Relaxed structures: Cmcm YGe(111) on Fddd TiSi2(111)

2 cells of YGe(111) on 3 of TiSi2(111), with [1-10] along [01-1]; the film is strained by +2.8% and +1.9% in the plane and −0.7% along its normal. The learned potential PET-MAD placed the film on the substrate, for up to three pairs of terminations. DFT then relaxed up to 6 Å on each side of the interface, with the rest of the substrate held and the rest of the film rigid, and the same atoms of each slab alone.

The interface (20 Ge, 48 Si, 24 Ti and 20 Y atoms), relaxed in r2SCAN+rVV10:
112
Lattice="-3.557 4.729 0 -10.7125 -4.729 0 0 0 40.96" pbc="T T F"
Si -11.875 -0.76 6.777
Si -7.118 -0.76 6.777
Si -2.362 -0.76 6.777
Si -10.578 -2.696 7.355
Si -9.378 2.034 7.355
Si -4.622 2.034 7.355
Ti -9.451 -0.42 7.699
Ti -4.694 -0.42 7.699
Ti -3.495 4.31 7.699
Ti -8.276 -3.191 8.5
Ti -7.077 1.538 8.5
Ti -2.32 1.538 8.5
Si -11.788 -0.974 9.111
Si -7.031 -0.974 9.111
Si -2.275 -0.974 9.111
Si -10.624 -3.79 9.841
Si -9.424 0.939 9.841
Si -4.668 0.939 9.841
Si -9.494 -1.561 10.114
Si -4.738 -1.561 10.114
Si -3.538 3.168 10.114
Si -11.896 0.415 11.088
Si -7.139 0.415 11.088
Si -2.382 0.415 11.088
Ti -11.838 -2.147 11.398
Ti -7.081 -2.147 11.398
Ti -5.882 2.582 11.398
Ti -9.471 -0.218 12.304
Ti -4.715 -0.218 12.304
Ti -3.515 4.511 12.304
Si -9.451 -2.74 12.628
Si -8.251 1.989 12.628
Si -3.495 1.989 12.628
Si -11.829 -0.826 13.557
Si -7.072 -0.826 13.557
Si -2.316 -0.826 13.557
Si -10.692 1.402 13.838
Si -5.935 1.402 13.838
Si -1.179 1.402 13.838
Si -9.513 -1.414 14.767
Si -4.756 -1.414 14.767
Si -3.557 3.315 14.767
Ti -9.492 -3.936 15.091
Ti -8.293 0.793 15.091
Ti -3.536 0.793 15.091
Ti -11.889 -2.009 16.001
Ti -7.134 -2.001 16.031
Ti -5.943 2.702 16
Si -10.647 0.16 16.269
Si -5.906 0.184 16.313
Si -1.133 0.157 16.265
Si -9.475 -2.58 17.296
Si -8.277 2.146 17.301
Si -3.529 2.163 17.265
Si -3.583 -0.357 17.491
Si -13.093 -0.371 17.563
Si -8.339 -0.37 17.65
Si -10.67 1.507 18.24
Si -1.224 1.514 18.226
Si -5.866 1.498 18.398
Ti -10.755 -0.997 18.905
Ti -4.718 3.762 18.886
Ti -5.976 -0.98 19.045
Ti -9.474 -3.8 19.739
Ti -3.532 0.932 19.681
Si -7.061 3.138 19.705
Ti -8.296 0.959 19.854
Si -2.499 3.225 20.201
Si -8.552 -1.448 20.278
Si -1.048 1.3 20.508
Si -10.726 1.386 20.534
Si -5.791 1.178 20.902
Y -10.919 -1.083 22.196
Ge -2.707 1.598 22.269
Y -3.897 -1.097 22.399
Ge -9.34 1.531 22.432
Y -3.804 4.419 22.82
Y -7.318 -0.43 22.913
Ge -8.768 -3.116 23.025
Ge -5.305 1.738 23.293
Ge -12.045 -0.299 24.966
Ge -4.936 -0.279 25.044
Y -2.69 1.753 25.131
Y -9.828 1.721 25.175
Y -9.737 -2.076 25.703
Ge -0.356 -0.036 25.846
Y -6.19 2.691 25.804
Ge -7.499 -0.087 25.91
Ge -7.245 -1.999 27.763
Ge -3.667 2.73 27.763
Y -12.122 0.014 27.92
Y -4.988 0.014 27.92
Y -8.462 0.953 28.529
Y -1.327 0.953 28.529
Ge -9.783 -1.765 28.685
Ge -6.206 2.964 28.685
Ge -9.507 -3.69 30.554
Ge -5.929 1.039 30.554
Y -7.28 -1.668 30.712
Y -3.702 3.061 30.712
Y -10.747 -0.749 31.3
Y -3.612 -0.749 31.3
Ge -8.499 1.254 31.426
Ge -1.364 1.254 31.426
Y -9.498 -3.387 33.466
Ge -8.276 -0.62 33.476
Y -5.921 1.342 33.466
Ge -4.698 4.109 33.476
Y -5.88 -2.565 33.994
Y -2.302 2.164 33.994
Ge -10.813 -0.602 34.258
Ge -3.678 -0.602 34.258

The strained slab of Cmcm YGe(111) alone (20 Ge and 20 Y atoms), relaxed in r2SCAN+rVV10:
40
Lattice="-3.557 4.729 0 -10.7125 -4.729 0 0 0 25.6" pbc="T T F"
Ge -9.807 1.564 6.764
Ge -2.672 1.565 6.764
Y -11.144 -1.19 7.034
Y -4.009 -1.19 7.034
Ge -8.76 -3.148 7.509
Ge -5.182 1.58 7.51
Y -7.524 -0.37 7.571
Y -3.945 4.358 7.571
Ge -12.071 -0.316 9.614
Ge -4.936 -0.315 9.614
Y -9.827 1.705 9.711
Y -2.692 1.704 9.71
Y -9.739 -2.104 10.3
Y -6.161 2.626 10.3
Ge -7.515 -0.079 10.47
Ge -0.38 -0.079 10.47
Ge -7.245 -1.999 12.34
Ge -3.668 2.73 12.34
Y -12.123 0.014 12.497
Y -4.988 0.014 12.497
Y -8.462 0.954 13.106
Y -1.327 0.954 13.106
Ge -9.784 -1.765 13.262
Ge -6.206 2.964 13.262
Ge -9.507 -3.69 15.13
Ge -5.929 1.039 15.13
Y -7.28 -1.668 15.289
Y -3.702 3.061 15.289
Y -10.747 -0.749 15.877
Y -3.612 -0.749 15.877
Ge -8.499 1.254 16.003
Ge -1.364 1.254 16.003
Y -9.499 -3.386 18.043
Y -5.921 1.343 18.043
Ge -8.276 -0.619 18.053
Ge -4.698 4.11 18.053
Y -5.88 -2.564 18.571
Y -2.302 2.165 18.571
Ge -10.813 -0.601 18.834
Ge -3.679 -0.601 18.834
